Relaxed point defects in KCuHfSe3 (Cmcm)

Each is one defect in a periodic cell, named by the atoms that it adds and removes. Nearby atoms may have rearranged, and its site needn't be the most stable one. Unless it was free, the lattice is the bulk crystal's, which may come from another functional.

One Se vacancy (Cu10Hf10K10Se29, charge +2), loosely relaxed in r2SCAN:
59
Lattice="0 0 10.1525 -9.6798 -7.3385 0 9.6798 -7.3385 0" pbc="T T T"
Hf -5.953 -7.393 0.025
Hf 5.95 -7.39 0.027
Se -3.842 -9.113 0.466
Se 3.84 -9.12 0.471
Se -1.906 -1.852 0.498
Se 1.909 -1.851 0.496
Se -0.001 -13.736 2.518
Cu -7.759 -7.89 2.517
Cu -3.959 -7.881 2.508
Cu 3.957 -7.881 2.507
Cu 7.757 -7.89 2.518
Se -5.852 -6.395 2.524
Se -2.005 -6.411 2.491
Se 2.006 -6.41 2.497
Se 5.85 -6.396 2.528
K 0.001 -3.757 2.546
K 1.954 -11.05 2.624
K -1.954 -11.048 2.622
K -3.878 -3.706 2.563
K 3.882 -3.706 2.559
Cu 0 -7.399 3.109
Se 0.002 -9.187 4.602
Se -3.891 -9.148 4.555
Se 3.889 -9.147 4.556
Se -1.925 -1.827 4.552
Se 1.926 -1.827 4.551
Hf -0.001 -0.022 5.049
Hf -5.852 -7.367 5.076
Hf 5.853 -7.367 5.079
Hf -1.986 -7.391 5.191
Hf 1.985 -7.391 5.197
Se 0.002 -5.577 5.54
Se -1.922 -12.895 5.567
Se 1.924 -12.897 5.565
Se -3.871 -5.568 5.56
Se 3.871 -5.57 5.556
K 3.848 -10.948 7.449
K 0.002 -11.007 7.5
K -3.851 -10.949 7.453
Cu 0.002 -6.84 7.542
K -1.91 -3.64 7.549
Se -5.827 -8.295 7.616
Se 5.83 -8.296 7.614
Cu -7.752 -6.816 7.613
Cu -3.887 -6.821 7.586
Cu 3.889 -6.821 7.584
Cu 7.754 -6.815 7.613
K 1.914 -3.642 7.553
Se 0.001 -0.958 7.606
Se -1.949 -8.299 7.721
Se 1.951 -8.3 7.721
Se -1.911 -12.861 9.634
Se 1.915 -12.863 9.635
Se -4.03 -5.422 9.574
Se 4.031 -5.423 9.572
Se -0.004 -5.749 9.709
Hf 0.001 -14.668 10.119
Hf -2.266 -7.086 10.119
Hf 2.278 -7.071 10.119

One Cu vacancy (Cu9Hf10K10Se30, charge -1), loosely relaxed in r2SCAN:
59
Lattice="0 0 10.1525 -9.6798 -7.3385 0 9.6798 -7.3385 0" pbc="T T T"
Hf 0.001 -14.672 0.001
Hf -1.891 -7.375 0.028
Hf 1.895 -7.372 0.028
Hf -5.8 -7.329 -0.001
Se -3.9 -9.139 0.507
Se 0.005 -9.121 0.512
Se 3.898 -9.138 0.508
Se -1.928 -1.796 0.511
Se 1.928 -1.797 0.511
Se 0 -13.706 2.537
K -1.899 -10.965 2.536
K 1.904 -10.963 2.537
Cu -7.751 -7.852 2.538
Cu 7.751 -7.852 2.538
Cu -3.894 -7.841 2.538
Cu 3.896 -7.838 2.543
Se -5.831 -6.361 2.536
Se -1.926 -6.433 2.531
Se 1.921 -6.432 2.53
Se 5.826 -6.363 2.536
K 0.001 -3.77 2.543
K -3.843 -3.743 2.539
K 3.846 -3.742 2.539
Se -3.898 -9.141 4.567
Se 0 -9.133 4.556
Se 3.898 -9.141 4.569
Se -1.926 -1.799 4.563
Se 1.926 -1.799 4.563
Hf -1.889 -7.371 5.015
Hf 1.894 -7.369 5.018
Hf 0.003 -14.672 5.074
Hf -5.8 -7.328 5.075
Hf 5.804 -7.33 5.07
Se -1.929 -12.867 5.587
Se 1.931 -12.868 5.588
Se -3.865 -5.547 5.575
Se 0.002 -5.534 5.584
Se 3.867 -5.548 5.575
K -3.871 -10.971 7.611
K 3.875 -10.97 7.613
K 0.002 -10.89 7.613
Se -5.819 -8.298 7.613
Se -1.946 -8.283 7.61
Se 1.952 -8.285 7.612
Se 5.826 -8.298 7.613
Cu -7.751 -6.818 7.611
Cu -3.897 -6.823 7.614
Cu 0.006 -6.826 7.616
Cu 3.904 -6.825 7.613
Cu 7.757 -6.813 7.613
K -1.935 -3.662 7.609
K 1.939 -3.661 7.609
Se 0 -0.962 7.614
Se -1.928 -12.869 9.64
Se 1.931 -12.871 9.637
Se -3.865 -5.549 9.649
Se 0.002 -5.534 9.642
Se 3.865 -5.549 9.648
Hf 5.801 -7.329 10.148

One Hf vacancy (Cu10Hf9K10Se30, charge -4), relaxed in r2SCAN:
59
Lattice="0 0 10.1525 -9.6798 -7.3385 0 9.6798 -7.3385 0" pbc="T T T"
Hf -1.967 -7.337 0
Hf 1.967 -7.34 -0.001
Se -3.789 -9.13 0.516
Se 0 -9.128 0.538
Se 3.791 -9.133 0.516
Se 2.161 -1.895 0.548
Se -2.162 -1.89 0.554
K 0 -3.488 2.339
K -1.883 -11.187 2.426
K 1.882 -11.186 2.431
Cu -7.668 -7.878 2.534
Cu 7.684 -7.865 2.538
Cu -3.775 -7.836 2.532
Cu 3.781 -7.836 2.53
Se -1.894 -6.321 2.55
K -3.93 -3.689 2.538
K 3.929 -3.688 2.538
Se 0.006 -13.827 2.598
Cu 0.002 -7.847 2.568
Se -5.754 -6.388 2.555
Se 5.753 -6.387 2.555
Se 1.895 -6.323 2.55
Se -3.835 -9.139 4.548
Se 3.826 -9.14 4.546
Se -0.004 -9.16 4.564
Se -1.994 -1.829 4.576
Se 1.984 -1.83 4.576
Hf -5.851 -7.336 5.073
Hf -1.932 -7.338 5.076
Hf 1.925 -7.339 5.075
Hf 5.84 -7.336 5.076
Hf 9.672 -7.337 5.074
Se -1.995 -12.845 5.575
Se 1.986 -12.842 5.571
Se -3.833 -5.536 5.604
Se -0.003 -5.516 5.587
Se 3.825 -5.536 5.606
K -3.933 -10.987 7.615
K 3.933 -10.988 7.61
Se -1.891 -8.354 7.602
Se 1.897 -8.355 7.602
Se -5.75 -8.286 7.594
Se 5.757 -8.289 7.596
Cu -7.658 -6.788 7.617
Cu -3.771 -6.84 7.622
Cu 0.006 -6.829 7.583
Cu 3.784 -6.841 7.623
Cu 7.685 -6.809 7.613
Se 0.013 -0.839 7.554
K -1.877 -3.485 7.725
K 1.883 -3.488 7.722
K 0 -11.19 7.809
Se -2.161 -12.784 9.597
Se 2.164 -12.774 9.604
Se -3.787 -5.544 9.634
Se 0.002 -5.548 9.613
Se 3.791 -5.546 9.637
Hf -5.942 -7.337 10.149
Hf 5.942 -7.338 10.151

One Hf vacancy (Cu10Hf9K10Se30, charge -3, atomic moments summing to 0.8 μB), loosely relaxed in r2SCAN:
59
Lattice="0 0 10.1525 -9.6798 -7.3385 0 9.6798 -7.3385 0" pbc="T T T"
Hf -1.962 -7.336 0
Hf 1.963 -7.34 -0.001
Hf 5.932 -7.338 -0.001
Se -3.794 -9.123 0.516
Se -0.001 -9.119 0.534
Se 3.796 -9.125 0.517
Se -2.162 -1.89 0.549
Se 2.163 -1.892 0.541
K 0.002 -3.495 2.34
K -1.882 -11.172 2.428
K 1.881 -11.171 2.43
Cu -7.671 -7.879 2.52
Cu 7.682 -7.87 2.527
Cu -3.782 -7.832 2.531
Cu 3.785 -7.832 2.531
Se -1.897 -6.326 2.55
K -3.931 -3.689 2.538
K 3.931 -3.688 2.537
Se 0.004 -13.842 2.582
Cu 0 -7.842 2.565
Se -5.761 -6.39 2.557
Se 5.76 -6.39 2.559
Se 1.897 -6.327 2.551
Se -3.834 -9.132 4.55
Se -0.002 -9.149 4.567
Se 3.829 -9.134 4.55
Se -1.992 -1.818 4.578
Se 1.988 -1.818 4.577
Hf -5.837 -7.336 5.073
Hf -1.929 -7.338 5.076
Hf 1.923 -7.339 5.075
Hf 5.827 -7.337 5.076
Hf 9.673 -7.337 5.073
Se -1.993 -12.857 5.575
Se 1.99 -12.854 5.57
Se -3.831 -5.542 5.601
Se 0 -5.526 5.584
Se 3.829 -5.542 5.602
K -3.934 -10.987 7.615
K 3.935 -10.987 7.611
Se 1.899 -8.35 7.601
Se -5.759 -8.284 7.591
Se -1.895 -8.349 7.601
Se 5.763 -8.286 7.594
Cu -7.663 -6.789 7.629
Cu -3.779 -6.845 7.62
Cu 0.004 -6.833 7.587
Cu 3.788 -6.844 7.621
Cu 7.683 -6.804 7.628
Se 0.01 -0.825 7.567
K -1.876 -3.5 7.725
K 1.882 -3.503 7.722
K 0 -11.182 7.811
Se -2.164 -12.786 9.606
Se 2.166 -12.779 9.608
Se -3.792 -5.55 9.633
Se 0.002 -5.556 9.618
Se 3.794 -5.552 9.636
Hf -5.931 -7.337 10.15

One interstitial Se atom (Cu10Hf10K10Se31, charge -2), loosely relaxed in r2SCAN:
61
Lattice="0 0 10.1525 -9.6798 -7.3385 0 9.6798 -7.3385 0" pbc="T T T"
Hf -5.789 -7.836 0.017
Hf 1.932 -7.489 0.017
Hf 5.794 -7.477 0.002
Se 0 -9.183 0.503
Se -1.949 -1.84 0.503
Se 3.87 -9.303 0.563
Se 1.496 -1.654 0.72
Se -3.395 -8.956 0.765
K 1.9 -11.065 2.507
Cu 0 -7.85 2.497
Cu 3.887 -7.944 2.549
Cu 7.722 -7.851 2.497
Se -5.826 -6.396 2.464
Se 1.976 -6.44 2.527
Se 5.763 -6.426 2.521
K -3.857 -3.732 2.512
Se -0.103 -13.595 2.561
K -1.992 -11.046 2.638
Se -1.839 -6.237 2.57
K 0.053 -3.703 2.629
Cu -7.84 -7.704 2.683
Cu -3.802 -7.658 2.707
K 3.855 -3.742 2.903
Se -0.056 -9.127 4.532
Se -1.893 -1.793 4.529
Se 3.867 -9.231 4.558
Se -3.864 -9.054 4.621
Se 1.923 -1.723 4.624
Hf -0.02 -14.588 5.02
Hf -5.81 -7.214 5.024
Hf -1.92 -7.238 5.015
Hf 1.936 -7.414 5.071
Hf 5.798 -7.419 5.058
Se -2.017 -12.878 5.606
Se 1.902 -12.769 5.552
Se 3.869 -5.613 5.609
Se 0.083 -5.533 5.614
Se -3.85 -5.427 5.56
Cu 3.88 -7.143 7.426
Se -5.816 -8.148 7.51
K -3.882 -10.917 7.551
Se 1.874 -8.47 7.558
Se 5.877 -8.46 7.556
Se -1.894 -8.217 7.582
Cu 7.652 -6.811 7.65
Cu -7.834 -6.739 7.572
Cu -3.805 -6.742 7.577
K 1.974 -3.57 7.601
Se -0.039 -0.897 7.581
K -0.081 -11.036 7.703
K 3.863 -11.043 7.686
Cu 0.119 -6.812 7.653
K -1.865 -3.698 7.699
Se 3.856 -5.918 9.444
Se 1.984 -12.922 9.655
Se -2.124 -12.84 9.65
Se -3.935 -5.572 9.654
Se 0.194 -5.493 9.653
Hf -0.043 -14.497 10.046
Hf -1.895 -7.131 10.031
Se 3.934 -3.07 10.032

One interstitial Se atom (Cu10Hf10K10Se31, charge -1, atomic moments summing to 0.7 μB), relaxed in r2SCAN:
61
Lattice="0 0 10.1525 -9.6798 -7.3385 0 9.6798 -7.3385 0" pbc="T T T"
Hf 1.937 -7.466 0.007
Hf -5.795 -7.661 0.05
Se -5.681 -10.228 0.189
Se 3.865 -9.268 0.539
Se 0.013 -9.158 0.498
Se -1.963 -1.821 0.497
Se 1.497 -1.718 0.607
Se -3.367 -9.008 0.684
Se -0.063 -13.643 2.523
K 1.911 -11.06 2.503
Cu 3.875 -7.915 2.527
Cu 0.007 -7.848 2.509
Cu 7.719 -7.85 2.506
Se -5.817 -6.429 2.48
Se 1.961 -6.418 2.523
Se 5.768 -6.415 2.519
Se -1.871 -6.28 2.529
K -3.87 -3.725 2.509
Cu -7.814 -7.791 2.593
K 0.019 -3.705 2.621
K -1.964 -11.072 2.651
Cu -3.812 -7.748 2.652
K 3.846 -3.826 3.114
Se 3.862 -9.207 4.545
Se -0.043 -9.132 4.534
Se -1.911 -1.799 4.53
Se -3.855 -9.076 4.621
Se 1.911 -1.736 4.606
Hf -0.029 -14.605 4.987
Hf -1.913 -7.252 4.981
Hf 1.932 -7.401 5.068
Hf 5.795 -7.406 5.054
Hf -5.811 -7.252 5.059
Se 1.912 -12.806 5.546
Se -2.009 -12.877 5.594
Se -3.862 -5.463 5.555
Se 0.07 -5.524 5.592
Se 3.866 -5.63 5.672
Se -5.813 -8.203 7.545
Cu 3.876 -7.125 7.519
K 3.858 -11.024 7.638
K -3.905 -10.924 7.624
Se 1.862 -8.437 7.567
Se 5.871 -8.44 7.565
Se -1.899 -8.223 7.565
Cu -7.803 -6.765 7.574
Cu -3.833 -6.767 7.583
Cu 0.085 -6.791 7.629
Cu 7.67 -6.815 7.631
K -1.88 -3.688 7.645
Se -0.033 -0.904 7.56
K -0.065 -11.029 7.663
K 1.993 -3.574 7.675
Se 3.854 -5.823 9.486
Se 1.981 -12.91 9.642
Se -2.104 -12.837 9.631
Se -3.932 -5.557 9.641
Se 0.166 -5.479 9.635
Hf -0.062 -14.509 10.004
Hf -1.869 -7.13 9.98
Hf 5.783 -7.46 10.14

One interstitial K atom (Cu10Hf10K11Se30, charge +1), loosely relaxed in r2SCAN:
61
Lattice="0 0 10.1525 -9.6798 -7.3385 0 9.6798 -7.3385 0" pbc="T T T"
Hf 1.924 -7.508 0.008
Hf 5.82 -7.506 0.005
Se 3.874 -9.27 0.523
Se -0.064 -9.168 0.514
Se -3.824 -9.015 0.471
Se -1.873 -1.83 0.52
Se 1.885 -1.672 0.468
K 3.872 -3.836 1.12
Se -0.04 -13.676 2.528
K 1.893 -11.062 2.528
K -1.961 -11.024 2.532
Cu 3.88 -7.925 2.507
Cu -7.753 -7.796 2.53
Cu -3.878 -7.793 2.529
Cu 0 -7.842 2.513
Cu 7.735 -7.847 2.519
Se 1.987 -6.41 2.522
Se 5.755 -6.408 2.523
Se -5.813 -6.334 2.533
Se -1.905 -6.337 2.528
K -3.834 -3.731 2.529
K 0.027 -3.694 2.528
K 3.87 -3.839 3.87
Se 3.873 -9.256 4.517
Se -0.063 -9.167 4.521
Se -1.877 -1.833 4.523
Se -3.837 -9.026 4.588
Se 1.899 -1.689 4.588
Hf -0.043 -14.609 5.079
Hf 1.918 -7.516 5.099
Hf 5.823 -7.513 5.097
Hf -1.892 -7.272 5.079
Hf -5.809 -7.224 5.101
Se -2.044 -12.906 5.565
Se 1.904 -12.815 5.573
Se 0.106 -5.571 5.565
Se -3.839 -5.48 5.573
Se 3.869 -5.876 5.86
K -0.13 -11.079 7.599
K 3.872 -11.03 7.599
K -3.843 -10.946 7.592
Se 1.775 -8.557 7.602
Se 5.963 -8.55 7.602
Se -5.811 -8.234 7.611
Se -1.939 -8.246 7.608
Cu 3.871 -7.464 7.573
Cu -7.746 -6.761 7.602
Cu -3.878 -6.769 7.599
Cu 0.046 -6.849 7.595
Cu 7.69 -6.84 7.596
K -1.804 -3.753 7.602
K 1.895 -3.607 7.593
Se -0.002 -0.899 7.61
Se 3.869 -5.904 9.326
Se -2.047 -12.905 9.635
Se 1.902 -12.815 9.636
Se 0.112 -5.571 9.633
Se -3.838 -5.477 9.632
Hf -0.048 -14.594 10.138
Hf -1.889 -7.257 10.137
Hf -5.806 -7.213 10.147

One interstitial Cu atom (Cu11Hf10K10Se30, charge +1), relaxed in r2SCAN:
61
Lattice="0 0 10.1525 -9.6798 -7.3385 0 9.6798 -7.3385 0" pbc="T T T"
Hf -5.81 -7.363 0.036
Hf 1.904 -7.274 0.008
Hf 5.838 -7.273 0.008
Se 0.036 -9.094 0.514
Se 3.87 -9.025 0.494
Se -1.973 -1.755 0.516
Se -3.822 -9.22 0.565
Se 1.884 -1.884 0.562
Se 0.043 -13.78 2.535
K 1.954 -11.032 2.541
Cu 3.875 -7.788 2.546
Se -1.983 -6.443 2.534
Se 1.91 -6.337 2.542
Se 5.827 -6.337 2.542
K -3.901 -3.699 2.545
K -1.86 -11.062 2.567
Cu -7.699 -7.927 2.583
Cu -3.93 -7.926 2.585
Cu 0.01 -7.853 2.576
Cu 7.726 -7.85 2.576
Se -5.812 -6.427 2.582
K -0.078 -3.732 2.567
K 3.866 -3.75 2.794
Se -3.858 -9.195 4.607
Se 0.025 -9.153 4.592
Se 3.871 -9.105 4.562
Se 1.917 -1.856 4.606
Se -1.964 -1.814 4.589
Hf -5.81 -7.409 5.083
Hf -1.938 -7.369 5.054
Hf 1.923 -7.321 5.065
Hf 5.818 -7.319 5.064
Hf -0.001 -0.03 5.056
Se 1.961 -12.958 5.642
Se -1.883 -12.884 5.565
Se -3.897 -5.619 5.64
Se -0.054 -5.552 5.568
Se 3.872 -5.528 5.581
K -3.747 -11.032 7.421
K 1.809 -3.695 7.419
K 0.078 -10.952 7.616
K 3.869 -10.949 7.608
Se -1.917 -8.335 7.629
Se 1.962 -8.206 7.63
Se 5.793 -8.204 7.629
Cu -0.038 -6.806 7.62
Cu 7.782 -6.789 7.62
K -2.006 -3.626 7.615
Se -0.028 -0.994 7.631
Se -5.809 -8.451 7.693
Cu -7.719 -6.936 7.661
Cu -3.908 -6.931 7.662
Cu 3.884 -6.702 7.672
Se 1.958 -12.926 9.65
Se -1.885 -12.833 9.645
Se -0.05 -5.499 9.639
Se -3.896 -5.588 9.653
Se 3.871 -5.345 9.655
Cu -5.805 -10.224 9.809
Hf -1.911 -7.331 10.099
Hf 9.657 -7.33 10.101

One interstitial Hf atom (Cu10Hf11K10Se30, charge +4), loosely relaxed in r2SCAN:
61
Lattice="0 0 10.1525 -9.6798 -7.3385 0 9.6798 -7.3385 0" pbc="T T T"
Se -0.045 -9.188 0.435
Se -3.948 -9.213 0.463
Se 3.788 -9.082 0.459
Se 1.826 -1.84 0.48
Se -2.062 -1.787 0.563
Hf 3.765 -7.312 2.211
K -3.984 -4.086 2.339
Se 0.088 -13.575 2.534
K 1.96 -11.037 2.521
K -1.887 -10.885 2.542
Cu -7.878 -7.933 2.53
Cu -3.924 -7.935 2.504
Cu -0.05 -7.947 2.479
Cu 8.252 -7.919 2.502
Se -5.896 -6.521 2.511
Se -1.981 -6.49 2.478
Se 1.588 -6.158 2.511
Se 5.948 -6.139 2.51
K -0.208 -3.612 2.599
K 3.761 -3.501 2.573
Cu 6.042 -8.55 2.987
Se 3.915 -8.902 4.226
Se -3.93 -9.191 4.561
Se 0.018 -9.116 4.554
Se 1.837 -1.797 4.599
Se -1.983 -1.7 4.625
Hf -2.098 -7.389 5.022
Hf 0.072 -14.594 5.07
Hf -5.852 -7.358 5.085
Hf 1.666 -7.183 5.079
Hf 5.848 -7.046 5.274
Se -3.916 -5.538 5.531
Se 1.949 -12.832 5.576
Se -1.928 -12.739 5.603
Se -0.14 -5.47 5.551
Se 3.783 -5.471 5.611
Se 1.91 -8.292 7.475
Cu -3.931 -6.849 7.546
Cu -0.039 -6.796 7.539
K -0.004 -10.961 7.609
K 3.842 -11.04 7.6
Se -5.877 -8.302 7.595
Se -1.976 -8.303 7.557
Se 5.773 -8.279 7.563
Cu -7.782 -6.784 7.599
Cu 7.681 -6.732 7.604
K -1.997 -3.639 7.6
K 1.849 -3.579 7.64
Se -0.067 -0.885 7.614
K -3.941 -10.899 7.652
Cu 3.854 -6.78 7.666
Se 1.925 -12.865 9.638
Se -1.941 -12.806 9.635
Se -3.942 -5.583 9.586
Se -0.127 -5.532 9.578
Hf 1.612 -7.367 9.849
Se 3.78 -5.666 9.836
Hf 5.977 -7.266 9.934
Hf -5.868 -7.389 10.13
Hf -2.105 -7.414 10.092
Hf -9.602 -7.297 10.129

Se in place of one K atom (Cu10Hf10K9Se31, charge -1), loosely relaxed in r2SCAN:
60
Lattice="0 0 10.1525 -9.6798 -7.3385 0 9.6798 -7.3385 0" pbc="T T T"
Hf 0.008 -14.611 0.022
Hf -5.832 -7.307 0.013
Hf 5.818 -7.281 0.022
Se -3.942 -9.155 0.482
Se -0.03 -9.215 0.466
Se 3.863 -9.103 0.538
Se -1.949 -1.721 0.498
Se 1.904 -1.686 0.487
Se -0.009 -13.624 2.537
K -1.962 -10.984 2.526
K 1.985 -11.014 2.532
Cu -0.056 -8.01 2.539
Cu -3.883 -7.897 2.529
Cu 4.088 -7.856 2.534
Cu -7.75 -7.763 2.525
Cu 7.766 -7.792 2.523
Se -1.918 -6.494 2.529
Se 1.819 -6.477 2.529
Se -5.771 -6.337 2.534
Se 5.828 -6.285 2.539
Se 0.895 -4.324 2.531
K -3.557 -3.74 2.537
K 3.862 -3.624 2.534
Se 3.863 -9.101 4.534
Se -3.941 -9.156 4.579
Se -0.029 -9.221 4.602
Se -1.946 -1.715 4.561
Se 1.906 -1.68 4.573
Hf 0.006 -14.619 5.074
Hf -1.959 -7.392 5.054
Hf -5.836 -7.308 5.076
Hf 5.817 -7.292 5.099
Hf 1.874 -7.382 5.156
Se -1.98 -12.802 5.584
Se 1.936 -12.798 5.584
Se -0.035 -5.63 5.616
Se -3.854 -5.541 5.584
Se 3.786 -5.545 5.578
K -3.953 -10.984 7.607
K -0.041 -11.003 7.61
K 3.921 -11.001 7.609
Se -2.006 -8.383 7.606
Se 1.937 -8.408 7.604
Se -5.856 -8.27 7.609
Se 5.784 -8.261 7.613
Cu -0.031 -6.955 7.611
Cu -7.761 -6.764 7.598
Cu -3.883 -6.842 7.605
Cu 3.807 -6.831 7.6
Cu 7.689 -6.752 7.601
K -1.931 -3.631 7.601
K 1.864 -3.612 7.598
Se -0.036 -0.88 7.612
Se -1.983 -12.804 9.629
Se 1.934 -12.803 9.624
Se -0.036 -5.625 9.598
Se -3.854 -5.54 9.626
Se 3.785 -5.545 9.628
Hf 1.879 -7.382 10.044
Hf -1.955 -7.388 10.141

Se in place of one K atom (Cu10Hf10K9Se31, charge -3), relaxed in r2SCAN:
60
Lattice="0 0 10.1525 -9.6798 -7.3385 0 9.6798 -7.3385 0" pbc="T T T"
Hf 0.002 -14.49 0.012
Hf -1.932 -7.436 0.003
Hf 1.936 -7.437 0.008
Hf -5.849 -7.332 0.007
Hf 5.851 -7.328 0.022
Se 0 -9.279 0.478
Se -3.978 -9.191 0.483
Se 3.977 -9.192 0.482
Se -1.83 -1.641 0.507
Se 1.831 -1.639 0.508
Se -0.001 -13.525 2.539
K -2.055 -11.004 2.529
K 2.056 -11.004 2.53
Cu 0.003 -8.071 2.54
Cu -3.852 -7.938 2.525
Cu 3.858 -7.937 2.522
Cu -7.749 -7.694 2.534
Cu 7.748 -7.695 2.53
Se -1.876 -6.556 2.532
Se 1.879 -6.555 2.533
Se -5.727 -6.321 2.528
Se 5.728 -6.319 2.532
K -3.317 -3.714 2.541
K 3.329 -3.714 2.54
Se 0.011 -3.88 2.571
Se -0.001 -9.287 4.595
Se -3.98 -9.199 4.567
Se 3.978 -9.197 4.567
Se -1.83 -1.633 4.561
Se 1.826 -1.636 4.561
Hf -1.943 -7.445 5.036
Hf 1.945 -7.447 5.037
Hf -5.853 -7.326 5.039
Hf 0.002 -14.494 5.106
Hf 5.852 -7.324 5.054
Se -2 -12.732 5.596
Se 2 -12.732 5.594
Se -0.001 -5.688 5.569
Se -3.813 -5.577 5.591
Se 3.81 -5.572 5.586
K -3.97 -10.984 7.61
K 0.001 -10.983 7.611
K 3.971 -10.983 7.607
Se -1.971 -8.419 7.611
Se 1.972 -8.414 7.611
Se -5.859 -8.273 7.605
Se 5.862 -8.27 7.608
Cu -0.003 -6.964 7.631
Cu -3.85 -6.884 7.611
Cu 3.858 -6.881 7.6
Cu -7.723 -6.716 7.595
Cu 7.729 -6.715 7.595
K -1.863 -3.682 7.599
K 1.863 -3.682 7.603
Se 0.002 -0.825 7.616
Se -1.994 -12.743 9.611
Se 1.996 -12.742 9.609
Se -3.814 -5.572 9.624
Se 3.813 -5.574 9.621
Se 0 -5.657 9.655

Se in place of one K atom (Cu10Hf10K9Se31, charge -2, atomic moments summing to 0.6 μB), loosely relaxed in r2SCAN:
60
Lattice="0 0 10.1525 -9.6798 -7.3385 0 9.6798 -7.3385 0" pbc="T T T"
Hf 0.002 -14.519 0.023
Hf -1.933 -7.432 0.011
Hf 1.937 -7.433 0.017
Hf -5.826 -7.311 0.008
Hf 5.829 -7.31 0.023
Se 0.001 -9.27 0.473
Se -3.962 -9.188 0.469
Se 3.961 -9.19 0.466
Se -1.87 -1.658 0.493
Se 1.871 -1.656 0.493
Se 0 -13.568 2.542
K -2.041 -11.011 2.531
K 2.041 -11.011 2.533
Cu 0.003 -8.065 2.54
Cu -3.9 -7.957 2.526
Cu 3.898 -7.96 2.522
Cu -7.739 -7.729 2.531
Cu 7.738 -7.729 2.527
Se -1.916 -6.591 2.529
Se 1.917 -6.589 2.529
Se -5.733 -6.322 2.533
Se 5.73 -6.323 2.536
Se 0.003 -3.846 2.532
K -3.377 -3.729 2.541
K 3.385 -3.727 2.537
Se 0.001 -9.276 4.598
Se -3.968 -9.19 4.585
Se 3.966 -9.188 4.586
Se 1.864 -1.651 4.574
Se -1.866 -1.65 4.572
Hf -1.938 -7.436 5.031
Hf 1.941 -7.437 5.031
Hf 0.001 -14.526 5.102
Hf -5.832 -7.312 5.056
Hf 5.833 -7.313 5.071
Se -1.98 -12.747 5.588
Se 1.982 -12.749 5.588
Se -0.001 -5.652 5.551
Se -3.809 -5.57 5.583
Se 3.807 -5.568 5.578
K -3.956 -10.978 7.608
K 0.002 -10.974 7.611
K 3.956 -10.977 7.605
Se -1.952 -8.391 7.606
Se 1.957 -8.389 7.606
Se -5.845 -8.256 7.608
Se 5.851 -8.256 7.611
Cu -3.84 -6.873 7.606
Cu 0.001 -6.921 7.619
Cu 3.85 -6.873 7.596
Cu -7.726 -6.716 7.599
Cu 7.732 -6.715 7.598
K -1.865 -3.653 7.602
K 1.863 -3.656 7.606
Se 0.002 -0.83 7.618
Se -1.978 -12.759 9.624
Se 1.98 -12.758 9.623
Se -3.807 -5.567 9.627
Se 3.808 -5.572 9.624
Se 0 -5.641 9.672

Se in place of one Cu atom (Cu9Hf10K10Se31, charge +3), loosely relaxed in r2SCAN:
60
Lattice="0 0 10.1525 -9.6798 -7.3385 0 9.6798 -7.3385 0" pbc="T T T"
Hf -5.899 -7.382 0.005
Hf 5.899 -7.383 0.003
Se -3.867 -9.139 0.472
Se -0.001 -9.117 0.505
Se 3.867 -9.138 0.473
Se -1.919 -1.823 0.511
Se 1.919 -1.822 0.511
Se 0 -13.728 2.535
K -1.968 -11.117 2.539
K 1.969 -11.117 2.539
Cu -7.744 -7.86 2.534
Cu -4.017 -7.946 2.54
Cu 4.023 -7.945 2.543
Cu 7.746 -7.861 2.534
Se 0 -7.732 2.535
Se -5.817 -6.384 2.536
Se -2.162 -6.402 2.537
Se 2.163 -6.404 2.538
Se 5.819 -6.383 2.536
K 0 -3.704 2.538
K -3.907 -3.607 2.539
K 3.907 -3.608 2.539
Se -3.868 -9.14 4.607
Se -0.001 -9.123 4.571
Se 3.87 -9.142 4.607
Se -1.918 -1.821 4.56
Se 1.919 -1.821 4.561
Hf 0 -14.662 5.085
Hf -5.898 -7.383 5.076
Hf 5.9 -7.384 5.074
Hf -2.108 -7.265 5.227
Hf 2.11 -7.265 5.225
Se -0.001 -5.595 5.547
Se -1.935 -12.87 5.579
Se 1.935 -12.871 5.578
Se -3.908 -5.508 5.595
Se 3.915 -5.506 5.596
K 0 -11.116 7.606
K -3.882 -10.977 7.612
K 3.886 -10.978 7.613
Se -5.807 -8.281 7.614
Se -1.928 -8.346 7.615
Se 1.933 -8.347 7.614
Se 5.813 -8.281 7.613
Cu -7.742 -6.819 7.608
Cu -3.842 -6.811 7.611
Cu 0.003 -6.824 7.61
Cu 3.849 -6.812 7.612
Cu 7.746 -6.817 7.609
K -1.896 -3.6 7.608
K 1.898 -3.601 7.608
Se 0.001 -0.944 7.613
Se -1.934 -12.872 9.643
Se 1.934 -12.874 9.643
Se -3.91 -5.507 9.628
Se 3.914 -5.506 9.627
Se 0 -5.595 9.675
Hf -2.11 -7.263 9.999
Hf 2.11 -7.262 9.998
Hf -0.001 -14.664 10.144
